Relaxed structures from a DFT study of a Ge dangling bond (backed by two Si and one Ge) near the interface of SiO2 on relaxed Si0.5Ge0.5(001)

They can include metastable forms and reference structures, such as a clean host or a free molecule. Learned potentials proposed many of the starting structures, and made any amorphous part.

A reaction's end (Ge47H5O72Si89, net moment 1 μB), relaxed in r2SCAN:
213
Lattice="11.1006 0 0 0 11.1006 0 0.0499 0.6202 30.3851" pbc="T T T"
O 10.455 5.537 0.123
O 10.963 0.371 0.325
O 5.38 9.192 0.404
O 3.541 10.968 0.446
Ge 6.65 1.165 0.521
Ge 1.692 7.331 0.48
Si 4.704 4.788 0.703
Si 6.624 6.308 0.736
Si 0.973 1.48 0.799
Si 9.938 10.285 0.814
Si 9.53 4.453 0.904
Si 5.861 8.311 1.706
Si 2.721 0.331 1.824
Ge 5.639 2.938 1.916
Si 2.86 5.749 1.877
Ge 0.118 8.576 1.928
Si 8.241 0.172 2.049
Ge 10.985 3.044 2.105
Si 8.206 5.658 2.319
Ge 4.243 7.193 3.226
Ge 4.138 1.598 3.289
Si 1.466 4.391 3.305
Ge 9.742 7.184 3.349
Si 6.988 9.749 3.298
Si 1.545 9.906 3.302
Ge 9.608 1.581 3.458
Si 6.947 4.176 3.547
Ge 5.544 11.189 4.642
Ge 0.049 0.134 4.694
Si 2.799 3.003 4.705
Ge 0.045 5.726 4.717
Ge 5.522 5.688 4.732
Si 2.872 8.542 4.698
Si 8.382 8.533 4.763
Si 8.338 2.929 4.924
Ge 1.445 1.573 6.09
Si 4.126 4.345 6.137
Ge 1.474 7.136 6.09
Ge 7.005 7.086 6.101
Si 4.176 9.89 6.117
Si 9.74 9.894 6.128
Ge 6.944 1.467 6.153
Si 9.749 4.357 6.155
Ge 0.056 2.978 7.515
Ge 5.56 2.962 7.501
Si 2.78 5.705 7.51
Si 8.358 5.697 7.515
Ge 0.053 8.533 7.508
Ge 5.602 8.532 7.489
Si 8.363 11.217 7.524
Si 2.804 11.252 7.488
Ge 4.148 1.561 8.9
Ge 9.726 1.552 8.889
Si 1.444 4.342 8.908
Si 6.999 4.319 8.888
Ge 4.167 7.117 8.87
Ge 9.713 7.114 8.894
Si 1.459 9.897 8.902
Si 7.005 9.875 8.906
Si 2.811 2.99 10.285
Si 8.374 2.964 10.269
Ge 5.574 5.696 10.258
Ge 11.11 5.677 10.281
Si 2.818 8.52 10.276
Si 8.35 8.522 10.285
Ge 0.05 11.252 10.303
Ge 5.597 11.259 10.278
Si 4.187 9.889 11.646
Ge 1.462 1.599 11.701
Ge 7.022 1.581 11.682
Si 4.168 4.35 11.662
Si 9.71 4.311 11.679
Ge 1.45 7.077 11.651
Ge 6.978 7.11 11.666
Si 9.717 9.877 11.656
Ge 5.626 3.058 13.046
Si 8.329 5.673 13.027
Ge 11.113 8.471 13.017
Si 2.874 11.268 13.034
Ge 0.042 3.011 13.116
Si 2.778 5.653 13.071
Ge 5.554 8.524 13.064
Si 8.384 11.242 13.055
Si 1.408 9.919 14.265
Ge 4.278 1.603 14.413
Ge 9.715 7.001 14.419
Ge 4.09 7.102 14.427
Si 7.034 9.853 14.41
Ge 9.711 1.581 14.469
Si 6.964 4.442 14.509
Si 1.458 4.337 14.568
Si 8.335 3.036 15.812
Si 8.38 8.462 15.766
Ge 0.089 11.215 15.767
Ge 5.729 11.264 15.799
Si 2.833 2.88 15.881
Ge 5.521 5.835 15.929
Ge 0.053 5.749 15.983
Si 2.922 8.227 16.206
Si 10.176 9.421 16.945
Ge 3.77 10.319 16.878
Si 2.006 0.866 16.951
Si 0.802 7.776 17.125
Si 7.131 1.574 17.159
Si 4.218 4.274 17.241
Ge 9.82 4.164 17.341
Si 6.941 7.312 17.261
H 3.603 7.421 17.298
H 10.811 3.096 17.823
O 8.351 0.931 18.085
O 7.616 6.189 18.222
O 6.373 8.459 18.306
Si 5.485 2.653 18.405
O 3.257 5.016 18.392
H 4.01 10.099 18.368
O 9.779 9.847 18.491
O 1.806 0.752 18.609
O 4.277 1.618 18.813
O 0.978 7.693 18.78
Si 8.778 5.458 19.072
Si 8.893 10.998 19.203
O 0.853 5.211 19.537
Si 2.846 1.557 19.559
Si 2.319 4.564 19.636
O 9.793 6.603 19.63
O 2.134 2.987 19.677
O 6.157 3.103 19.812
Si 0.291 6.697 19.848
Si 6.537 9.081 19.795
O 7.573 10.317 19.855
O 9.829 0.658 20.303
O 5.092 9.6 20.343
O 8.085 4.767 20.372
Si 6.65 4.205 20.868
O 5.525 5.366 20.916
O 7.053 7.951 20.857
O 3.142 0.993 21.029
O 2.94 4.981 21.06
O 3.851 7.403 21.086
O 0.64 7.145 21.354
Si 4.153 5.891 21.573
Si 4.292 8.882 21.565
Si 10.392 11.384 21.783
O 3.001 9.711 22.04
O 9.904 9.864 22.005
O 0.892 11.399 22.039
Si 2.491 11.243 22.228
O 6.808 3.465 22.283
Si 6.819 7.932 22.465
O 5.393 8.671 22.761
O 9.72 1.255 22.874
Si 0.507 6.892 22.938
O 6.84 6.422 23.024
O 4.173 5.796 23.188
O 10.986 5.443 23.28
O 7.977 8.68 23.261
Si 9.512 9.095 23.36
O 10.577 7.931 23.594
O 3.033 0.643 23.668
O 1.933 7.057 23.663
Si 6.488 3.045 23.804
O 5.08 2.275 23.921
Si 9.201 1.958 24.227
O 9.695 3.469 24.184
O 7.59 1.969 24.287
Si 3.184 6.324 24.36
Si 10.062 4.976 24.523
Si 7.13 5.909 24.539
O 9.557 10.03 24.64
Si 3.983 1.413 24.732
O 6.524 4.41 24.694
O 8.73 5.867 24.715
O 2.733 5.055 25.235
O 3.921 7.4 25.306
O 3.062 2.468 25.528
O 9.757 1.273 25.586
O 6.498 6.973 25.592
O 4.67 11.524 25.831
O 10.879 5.061 25.906
Si 10.122 10.829 25.882
O 0.628 10.652 26.017
Si 3.139 3.892 26.267
Si 5.167 7.572 26.323
O 5.239 9.13 26.767
O 4.586 4.163 26.933
Si 4.482 10.529 27.11
O 9.446 10.236 27.23
O 2.889 10.293 27.302
Si 1.418 10.911 27.412
O 2.129 3.871 27.502
Si 10.607 5.033 27.491
O 1.351 1.387 27.702
O 4.948 6.68 27.658
O 9.103 5.549 27.818
O 10.795 3.522 28.087
Si 5.146 5.13 28.098
O 0.569 6.056 28.175
Si 1.17 2.865 28.295
O 6.697 4.701 28.252
O 5.003 11.147 28.534
Si 10.139 9.693 28.587
O 0.603 10.157 28.591
O 10.188 8.097 28.757
Si 7.969 5.391 28.956
Si 0.165 7.047 29.395
O 4.403 4.961 29.529
O 7.442 6.792 29.629
H 7.425 2.298 29.67
O 1.594 2.843 29.847
O 9.318 10.325 29.821
O 8.578 4.44 30.138
Si 5.054 11.268 30.173
H 2.772 8.951 30.345

A reaction's end (Ge47H5O72Si89, net moment 1 μB), relaxed in r2SCAN:
213
Lattice="11.1006 0 0 0 11.1006 0 0.0499 0.6202 30.3851" pbc="T T T"
O 10.44 5.546 0.124
O 10.953 0.373 0.326
O 5.37 9.192 0.411
O 3.532 10.968 0.447
Ge 6.641 1.166 0.527
Ge 1.683 7.331 0.484
Si 4.697 4.791 0.704
Si 6.619 6.307 0.739
Si 0.963 1.481 0.804
Si 9.928 10.285 0.81
Si 9.525 4.455 0.907
Si 5.853 8.309 1.711
Si 2.71 0.33 1.825
Ge 5.627 2.939 1.918
Si 2.852 5.748 1.879
Ge 0.105 8.576 1.928
Si 8.232 0.17 2.05
Ge 10.976 3.044 2.11
Si 8.196 5.655 2.324
Ge 4.234 7.19 3.23
Ge 4.126 1.597 3.292
Si 1.458 4.39 3.308
Si 6.979 9.748 3.302
Si 1.533 9.904 3.302
Ge 9.731 7.184 3.351
Ge 9.597 1.579 3.461
Si 6.935 4.174 3.55
Ge 5.532 11.186 4.644
Ge 0.037 0.132 4.697
Si 2.787 2.999 4.709
Ge 0.034 5.724 4.718
Ge 5.51 5.684 4.738
Si 2.858 8.539 4.699
Si 8.37 8.53 4.767
Si 8.325 2.926 4.926
Ge 1.432 1.571 6.095
Si 4.114 4.34 6.143
Ge 1.462 7.132 6.094
Ge 6.993 7.084 6.106
Si 4.162 9.886 6.117
Si 9.728 9.89 6.133
Ge 6.931 1.463 6.155
Si 9.735 4.354 6.156
Ge 0.04 2.976 7.517
Ge 5.546 2.955 7.506
Si 2.764 5.7 7.515
Si 8.345 5.692 7.519
Ge 0.04 8.527 7.512
Ge 5.584 8.528 7.491
Si 2.791 11.247 7.49
Si 8.347 11.213 7.527
Ge 9.71 1.549 8.89
Ge 4.134 1.551 8.907
Si 1.427 4.337 8.913
Si 6.985 4.314 8.891
Ge 4.151 7.112 8.874
Ge 9.7 7.109 8.9
Si 1.447 9.891 8.904
Si 6.985 9.872 8.906
Si 2.792 2.981 10.287
Si 8.357 2.959 10.273
Ge 5.557 5.687 10.261
Ge 11.097 5.673 10.292
Si 2.804 8.514 10.282
Si 8.325 8.516 10.281
Ge 0.033 11.247 10.297
Ge 5.58 11.248 10.291
Si 9.691 9.872 11.641
Ge 1.45 1.585 11.698
Ge 7.004 1.578 11.69
Si 4.149 4.34 11.665
Si 9.693 4.303 11.685
Ge 1.434 7.076 11.663
Ge 6.957 7.104 11.668
Si 4.171 9.875 11.664
Si 8.305 5.666 13.027
Ge 11.076 8.481 12.999
Si 2.844 11.255 13.037
Ge 0.029 2.996 13.111
Ge 5.601 3.048 13.058
Si 2.771 5.647 13.076
Ge 5.537 8.502 13.086
Si 8.371 11.237 13.05
Si 1.402 9.88 14.292
Ge 4.247 1.58 14.43
Ge 9.697 7 14.404
Si 7.035 9.837 14.409
Ge 9.701 1.569 14.47
Si 6.932 4.446 14.514
Ge 4.072 7.084 14.473
Si 1.45 4.318 14.556
Si 8.32 3.033 15.797
Si 2.63 8.506 15.754
Si 8.38 8.456 15.774
Ge 0.074 11.214 15.777
Ge 5.738 11.252 15.799
Si 2.815 2.873 15.896
Ge 0.04 5.732 15.945
Ge 5.505 5.83 15.971
Ge 3.763 10.276 16.841
Si 2 0.857 16.965
Si 10.188 9.401 16.955
Si 0.815 7.731 17.083
Si 7.141 1.568 17.16
Ge 9.812 4.155 17.318
Si 4.206 4.256 17.262
Si 6.939 7.316 17.272
H 10.803 3.086 17.799
O 8.372 0.922 18.07
O 7.617 6.195 18.231
O 6.361 8.46 18.315
Si 5.477 2.612 18.417
O 3.256 5.061 18.386
O 9.795 9.831 18.504
O 1.792 0.788 18.621
O 1.002 7.581 18.726
O 4.312 1.514 18.794
Si 8.773 5.433 19.059
Si 8.91 10.995 19.198
H 2.851 9.581 19.302
Si 2.887 1.527 19.562
Si 2.35 4.573 19.644
O 0.846 5.136 19.556
O 9.798 6.562 19.633
H 2.25 9.273 19.612
O 2.268 2.992 19.696
O 6.113 3.063 19.84
Si 0.297 6.635 19.83
Si 6.54 9.095 19.798
O 7.582 10.326 19.846
O 9.846 0.665 20.293
O 8.075 4.719 20.342
O 5.1 9.624 20.349
Si 6.641 4.18 20.865
O 5.532 5.355 20.91
O 7.066 7.965 20.857
O 3.168 0.955 21.03
O 2.938 5.037 21.065
O 3.902 7.423 21.121
O 0.66 7.129 21.32
Si 4.178 5.902 21.587
Si 4.326 8.909 21.594
Si 10.407 11.393 21.774
O 9.908 9.876 21.993
O 0.909 11.39 22.034
O 3.04 9.713 22.123
Si 2.507 11.242 22.248
O 6.815 3.464 22.29
Si 6.848 7.94 22.466
O 5.443 8.709 22.776
O 9.743 1.272 22.863
Si 0.538 6.891 22.911
O 6.841 6.426 23.019
O 4.201 5.777 23.201
O 11.002 5.452 23.273
O 8.023 8.653 23.266
Si 9.549 9.099 23.351
O 1.967 7.05 23.628
O 10.634 7.953 23.569
O 3.027 0.683 23.679
Si 6.503 3.049 23.814
O 5.092 2.29 23.943
Si 9.218 1.969 24.218
O 9.695 3.485 24.176
O 7.606 1.967 24.283
Si 3.202 6.322 24.358
Si 10.073 4.99 24.515
Si 7.145 5.92 24.534
O 9.59 10.037 24.629
Si 3.986 1.432 24.747
O 6.555 4.416 24.701
O 8.747 5.893 24.698
O 2.727 5.068 25.242
O 3.935 7.403 25.302
O 3.064 2.484 25.542
O 9.78 1.283 25.574
O 6.511 6.981 25.589
O 4.667 11.535 25.841
O 10.882 5.069 25.904
Si 10.142 10.839 25.875
O 0.646 10.663 26.02
Si 3.138 3.909 26.277
Si 5.18 7.58 26.32
O 5.248 9.139 26.761
O 4.589 4.183 26.93
Si 4.487 10.533 27.115
O 9.457 10.246 27.22
O 2.896 10.29 27.314
Si 1.428 10.917 27.421
O 2.135 3.884 27.517
Si 10.606 5.034 27.488
O 1.369 1.394 27.711
O 4.962 6.694 27.658
O 9.101 5.548 27.817
O 10.796 3.521 28.078
Si 5.149 5.143 28.1
O 0.565 6.056 28.18
Si 1.173 2.872 28.3
O 6.696 4.702 28.256
O 5.008 11.148 28.54
Si 10.141 9.7 28.581
O 0.604 10.165 28.595
O 10.189 8.104 28.749
Si 7.97 5.391 28.958
Si 0.158 7.051 29.396
O 4.399 4.973 29.526
O 7.442 6.791 29.633
H 7.413 2.301 29.675
O 9.314 10.329 29.813
O 1.583 2.852 29.855
O 8.579 4.438 30.139
Si 5.048 11.268 30.18
H 2.764 8.952 30.353

A reaction's end (Ge47H5O72Si89, net moment 1 μB), relaxed in r2SCAN:
213
Lattice="11.1006 0 0 0 11.1006 0 0.0499 0.6202 30.3851" pbc="T T T"
O 10.448 5.539 0.124
O 10.958 0.374 0.325
O 5.371 9.191 0.413
O 3.534 10.968 0.446
Ge 6.644 1.166 0.528
Ge 1.687 7.33 0.485
Si 4.699 4.788 0.703
Si 6.619 6.306 0.738
Si 0.966 1.483 0.803
Si 9.932 10.286 0.809
Si 9.526 4.453 0.905
Si 5.855 8.307 1.712
Si 2.712 0.331 1.824
Ge 5.63 2.937 1.919
Si 2.854 5.746 1.879
Ge 0.108 8.575 1.927
Si 8.235 0.169 2.05
Ge 10.977 3.043 2.111
Si 8.198 5.655 2.322
Ge 4.236 7.189 3.23
Ge 4.128 1.595 3.292
Si 1.459 4.389 3.309
Ge 9.734 7.183 3.35
Si 6.982 9.747 3.302
Si 1.535 9.904 3.301
Ge 9.599 1.577 3.462
Si 6.938 4.174 3.549
Ge 5.534 11.185 4.644
Ge 0.04 0.13 4.697
Si 2.789 2.998 4.709
Ge 0.036 5.724 4.718
Ge 5.512 5.683 4.737
Si 2.86 8.538 4.698
Si 8.372 8.529 4.767
Si 8.326 2.925 4.926
Ge 1.434 1.569 6.095
Si 4.116 4.339 6.142
Ge 1.464 7.132 6.094
Ge 6.994 7.082 6.107
Si 4.163 9.885 6.117
Si 9.73 9.889 6.133
Ge 6.933 1.463 6.156
Si 9.737 4.353 6.156
Ge 0.041 2.974 7.517
Ge 5.547 2.954 7.507
Si 2.767 5.699 7.514
Si 8.347 5.691 7.519
Ge 0.041 8.527 7.513
Ge 5.584 8.526 7.491
Si 2.792 11.245 7.492
Si 8.349 11.211 7.527
Ge 4.135 1.55 8.907
Ge 9.712 1.547 8.89
Si 1.429 4.336 8.911
Si 6.987 4.313 8.892
Ge 4.154 7.109 8.876
Ge 9.702 7.107 8.9
Si 1.447 9.89 8.906
Si 6.985 9.87 8.905
Si 2.793 2.98 10.286
Si 8.36 2.957 10.274
Ge 5.559 5.685 10.264
Ge 11.098 5.67 10.29
Si 2.805 8.512 10.283
Si 8.324 8.514 10.279
Ge 0.032 11.246 10.3
Ge 5.582 11.248 10.291
Si 9.684 9.871 11.642
Ge 1.45 1.588 11.698
Ge 7.007 1.577 11.691
Si 4.15 4.335 11.666
Si 9.695 4.302 11.686
Ge 1.436 7.072 11.662
Ge 6.961 7.102 11.671
Si 4.173 9.874 11.662
Si 8.31 5.665 13.031
Ge 11.07 8.476 12.99
Si 2.845 11.258 13.033
Ge 0.03 2.996 13.115
Ge 5.601 3.044 13.06
Si 2.773 5.643 13.078
Ge 5.54 8.503 13.085
Si 8.367 11.236 13.059
Si 1.389 9.878 14.269
Ge 4.259 1.576 14.426
Ge 9.703 6.999 14.409
Si 7.024 9.841 14.42
Ge 9.702 1.569 14.474
Si 6.936 4.444 14.515
Ge 4.073 7.084 14.467
Si 1.452 4.315 14.563
Si 2.622 8.514 15.726
Si 8.318 3.028 15.804
Si 8.383 8.457 15.773
Ge 0.078 11.209 15.773
Ge 5.71 11.237 15.821
Si 2.826 2.866 15.893
Ge 0.046 5.733 15.958
Ge 5.51 5.836 15.967
Ge 3.74 10.25 16.868
Si 2.005 0.85 16.966
Si 10.19 9.398 16.958
Si 0.832 7.741 17.084
Si 7.134 1.558 17.162
Ge 9.812 4.154 17.327
Si 4.217 4.257 17.254
Si 6.947 7.318 17.274
H 10.804 3.085 17.806
O 8.368 0.919 18.073
O 7.625 6.198 18.234
O 6.372 8.464 18.318
H 3.921 9.869 18.331
Si 5.491 2.626 18.42
O 3.266 5.066 18.372
O 9.786 9.828 18.503
O 1.816 0.76 18.626
O 1.062 7.615 18.73
O 4.325 1.539 18.822
Si 8.792 5.455 19.064
Si 8.908 10.995 19.202
O 0.859 5.162 19.536
Si 2.888 1.537 19.563
Si 2.352 4.575 19.623
O 9.826 6.598 19.596
O 2.238 2.995 19.652
O 6.157 3.099 19.823
Si 0.325 6.665 19.817
Si 6.542 9.096 19.803
H 1.164 9.754 19.939
O 7.581 10.329 19.857
O 9.849 0.664 20.294
O 8.101 4.766 20.368
O 5.098 9.621 20.351
Si 6.663 4.208 20.867
O 5.542 5.375 20.91
O 7.06 7.968 20.865
O 3.149 0.992 21.045
O 2.953 5.013 21.048
O 3.881 7.421 21.101
O 0.67 7.125 21.322
Si 4.175 5.903 21.573
Si 4.308 8.904 21.581
Si 10.4 11.394 21.781
O 9.918 9.87 21.991
O 3.011 9.719 22.067
O 0.896 11.428 22.08
Si 2.496 11.251 22.248
O 6.817 3.478 22.288
Si 6.832 7.951 22.473
O 5.413 8.702 22.774
O 9.7 1.26 22.86
Si 0.53 6.882 22.91
O 6.841 6.44 23.028
O 4.189 5.788 23.187
O 11.006 5.438 23.27
O 7.999 8.688 23.265
Si 9.538 9.096 23.345
O 1.952 7.054 23.641
O 10.598 7.925 23.555
O 3.046 0.651 23.683
Si 6.494 3.06 23.811
O 5.085 2.294 23.932
Si 9.203 1.964 24.221
O 9.706 3.472 24.177
O 7.593 1.982 24.295
Si 3.197 6.323 24.354
Si 10.075 4.98 24.512
Si 7.143 5.923 24.539
O 9.604 10.022 24.63
Si 3.992 1.426 24.745
O 6.535 4.425 24.699
O 8.745 5.877 24.696
O 2.734 5.062 25.234
O 3.937 7.4 25.298
O 3.063 2.475 25.537
O 9.765 1.272 25.573
O 6.516 6.985 25.597
O 4.681 11.538 25.843
O 10.882 5.068 25.902
Si 10.142 10.833 25.875
O 0.648 10.669 26.021
Si 3.139 3.902 26.271
Si 5.178 7.578 26.322
O 5.245 9.137 26.764
O 4.588 4.173 26.931
Si 4.491 10.535 27.116
O 9.46 10.237 27.219
O 2.9 10.298 27.311
Si 1.429 10.92 27.421
O 2.132 3.882 27.508
Si 10.606 5.036 27.486
O 1.366 1.394 27.717
O 4.955 6.688 27.656
O 9.102 5.551 27.815
O 10.796 3.524 28.078
Si 5.147 5.137 28.098
O 0.566 6.058 28.176
Si 1.172 2.875 28.3
O 6.696 4.703 28.252
O 5.013 11.147 28.541
Si 10.144 9.697 28.582
O 0.608 10.161 28.592
O 10.189 8.101 28.756
Si 7.969 5.392 28.956
Si 0.162 7.049 29.397
O 4.401 4.968 29.526
O 7.441 6.791 29.632
H 7.415 2.299 29.675
O 9.317 10.332 29.811
O 1.584 2.859 29.855
O 8.579 4.439 30.136
Si 5.05 11.267 30.181
H 2.768 8.95 30.353

A reaction's end (Ge47H5O72Si89, net moment 1 μB), relaxed in HSE06:
213
Lattice="11.1006 0 0 0 11.1006 0 0.0499 0.6202 30.3851" pbc="T T T"
O 10.428 5.562 0.149
O 10.949 0.364 0.351
O 5.374 9.187 0.423
Ge 6.646 1.161 0.531
Ge 1.685 7.325 0.502
O 3.542 10.961 0.463
Si 4.703 4.799 0.728
Si 0.961 1.474 0.798
Si 6.622 6.306 0.767
Si 9.93 10.274 0.826
Si 9.523 4.461 0.925
Si 5.854 8.31 1.724
Si 2.712 0.332 1.827
Ge 5.633 2.935 1.923
Si 2.856 5.748 1.899
Ge 0.11 8.57 1.945
Si 8.233 0.165 2.058
Ge 10.986 3.045 2.113
Si 8.198 5.654 2.346
Ge 4.235 7.196 3.24
Ge 4.126 1.601 3.297
Si 1.463 4.388 3.32
Si 6.982 9.746 3.311
Si 1.537 9.909 3.309
Ge 9.734 7.185 3.366
Ge 9.599 1.58 3.462
Si 6.936 4.168 3.56
Ge 5.533 11.187 4.645
Ge 0.039 0.133 4.7
Si 2.79 3.001 4.718
Ge 0.037 5.723 4.726
Ge 5.512 5.685 4.74
Si 2.862 8.546 4.705
Si 8.372 8.533 4.777
Si 8.329 2.925 4.932
Ge 1.435 1.571 6.099
Si 4.115 4.344 6.147
Ge 1.466 7.134 6.097
Ge 6.995 7.082 6.111
Si 4.164 9.891 6.122
Si 9.73 9.895 6.136
Ge 6.933 1.462 6.158
Si 9.737 4.355 6.16
Ge 0.042 2.978 7.519
Ge 5.549 2.958 7.506
Si 2.768 5.702 7.518
Si 8.349 5.692 7.521
Ge 0.042 8.531 7.514
Ge 5.586 8.53 7.491
Si 2.794 11.248 7.493
Si 8.35 11.213 7.529
Ge 4.136 1.555 8.907
Ge 9.712 1.552 8.891
Si 1.431 4.339 8.913
Si 6.989 4.316 8.891
Ge 4.153 7.116 8.874
Ge 9.702 7.112 8.901
Si 1.451 9.893 8.904
Si 6.988 9.873 8.905
Si 2.794 2.985 10.286
Si 8.36 2.963 10.271
Ge 5.561 5.691 10.258
Ge 11.101 5.675 10.29
Si 2.806 8.518 10.281
Si 8.326 8.519 10.28
Ge 0.037 11.25 10.295
Ge 5.583 11.25 10.288
Si 9.693 9.875 11.634
Ge 1.454 1.588 11.699
Ge 7.007 1.581 11.686
Si 4.151 4.345 11.66
Si 9.694 4.307 11.68
Ge 1.438 7.08 11.661
Ge 6.959 7.106 11.668
Si 4.173 9.879 11.66
Ge 5.602 3.052 13.05
Si 8.309 5.668 13.022
Ge 11.076 8.486 12.993
Si 8.376 11.239 13.041
Si 2.85 11.256 13.035
Ge 0.03 3.002 13.105
Si 2.776 5.65 13.071
Ge 5.535 8.507 13.084
Si 1.406 9.881 14.285
Ge 4.25 1.583 14.423
Ge 9.698 7.007 14.398
Si 7.04 9.843 14.397
Ge 9.701 1.572 14.461
Si 1.453 4.326 14.547
Si 6.938 4.447 14.505
Ge 4.071 7.088 14.473
Si 2.622 8.509 15.75
Si 8.322 3.034 15.79
Si 8.381 8.464 15.763
Ge 0.082 11.22 15.759
Ge 5.748 11.26 15.787
Si 2.818 2.879 15.88
Ge 0.04 5.738 15.934
Ge 5.514 5.831 15.959
Ge 3.764 10.288 16.815
Si 2.008 0.867 16.948
Si 10.188 9.414 16.939
Si 0.804 7.738 17.08
Si 7.142 1.576 17.159
Si 4.209 4.255 17.243
Ge 9.823 4.152 17.304
Si 6.949 7.316 17.261
H 10.814 3.079 17.78
O 8.36 0.94 18.086
O 7.645 6.198 18.204
O 6.367 8.45 18.308
Si 5.468 2.613 18.402
O 3.265 5.064 18.362
O 9.797 9.857 18.481
O 1.796 0.8 18.602
O 0.978 7.586 18.724
O 4.309 1.509 18.768
Si 8.777 5.421 19.046
Si 8.909 11.002 19.196
H 2.889 9.553 19.261
Si 2.891 1.533 19.544
O 0.86 5.137 19.531
Si 2.364 4.58 19.621
O 9.799 6.534 19.645
H 2.273 9.252 19.552
O 2.286 3.002 19.675
O 6.081 3.07 19.83
Si 0.296 6.624 19.827
Si 6.544 9.09 19.787
O 7.59 10.314 19.834
O 9.84 0.661 20.302
O 8.061 4.699 20.31
O 5.105 9.625 20.328
Si 6.633 4.172 20.853
O 5.537 5.355 20.925
O 7.058 7.967 20.853
O 3.171 0.973 21.015
O 2.949 5.052 21.037
O 3.918 7.433 21.127
O 0.659 7.101 21.321
Si 4.18 5.91 21.585
Si 4.333 8.924 21.58
Si 10.419 11.403 21.779
O 9.941 9.886 22.012
O 0.921 11.416 22.023
O 3.047 9.733 22.097
Si 2.516 11.26 22.234
O 6.821 3.45 22.271
Si 6.843 7.961 22.46
O 5.448 8.745 22.763
O 9.757 1.276 22.873
Si 0.529 6.875 22.911
O 6.825 6.455 23.025
O 4.177 5.778 23.195
O 8.024 8.676 23.241
O 10.995 5.439 23.28
Si 9.552 9.096 23.351
O 1.949 7.042 23.642
O 10.616 7.931 23.555
O 3.036 0.689 23.668
Si 6.51 3.044 23.796
O 5.118 2.257 23.928
Si 9.236 1.963 24.232
O 9.751 3.464 24.225
O 7.628 1.99 24.28
Si 3.192 6.321 24.361
Si 10.074 4.987 24.527
Si 7.129 5.918 24.525
Si 4.001 1.425 24.739
O 6.527 4.418 24.67
O 8.728 5.859 24.682
O 9.584 10 24.65
O 2.739 5.069 25.253
O 3.935 7.4 25.297
O 3.099 2.493 25.53
O 9.767 1.25 25.581
O 6.505 6.972 25.591
O 4.662 11.526 25.842
O 10.866 5.12 25.918
Si 10.132 10.812 25.888
O 0.635 10.636 26.026
Si 3.149 3.907 26.282
Si 5.176 7.577 26.318
O 5.241 9.135 26.758
O 4.585 4.186 26.961
Si 4.482 10.527 27.117
O 9.453 10.232 27.237
O 2.892 10.29 27.315
Si 1.422 10.907 27.417
O 2.128 3.866 27.504
Si 10.598 5.039 27.499
O 1.354 1.385 27.686
O 4.961 6.697 27.657
O 9.097 5.548 27.843
O 10.788 3.514 28.05
Si 5.147 5.154 28.12
O 0.561 6.036 28.213
Si 1.159 2.859 28.28
O 6.691 4.711 28.281
O 5.003 11.133 28.546
Si 10.146 9.693 28.593
O 0.605 10.167 28.6
O 10.204 8.099 28.753
Si 7.966 5.394 28.983
Si 0.157 7.044 29.415
O 4.402 5.003 29.547
H 7.421 2.297 29.679
O 7.438 6.789 29.663
O 1.559 2.83 29.836
O 9.324 10.315 29.829
O 8.578 4.441 30.159
Si 5.05 11.257 30.185
H 2.767 8.94 30.361
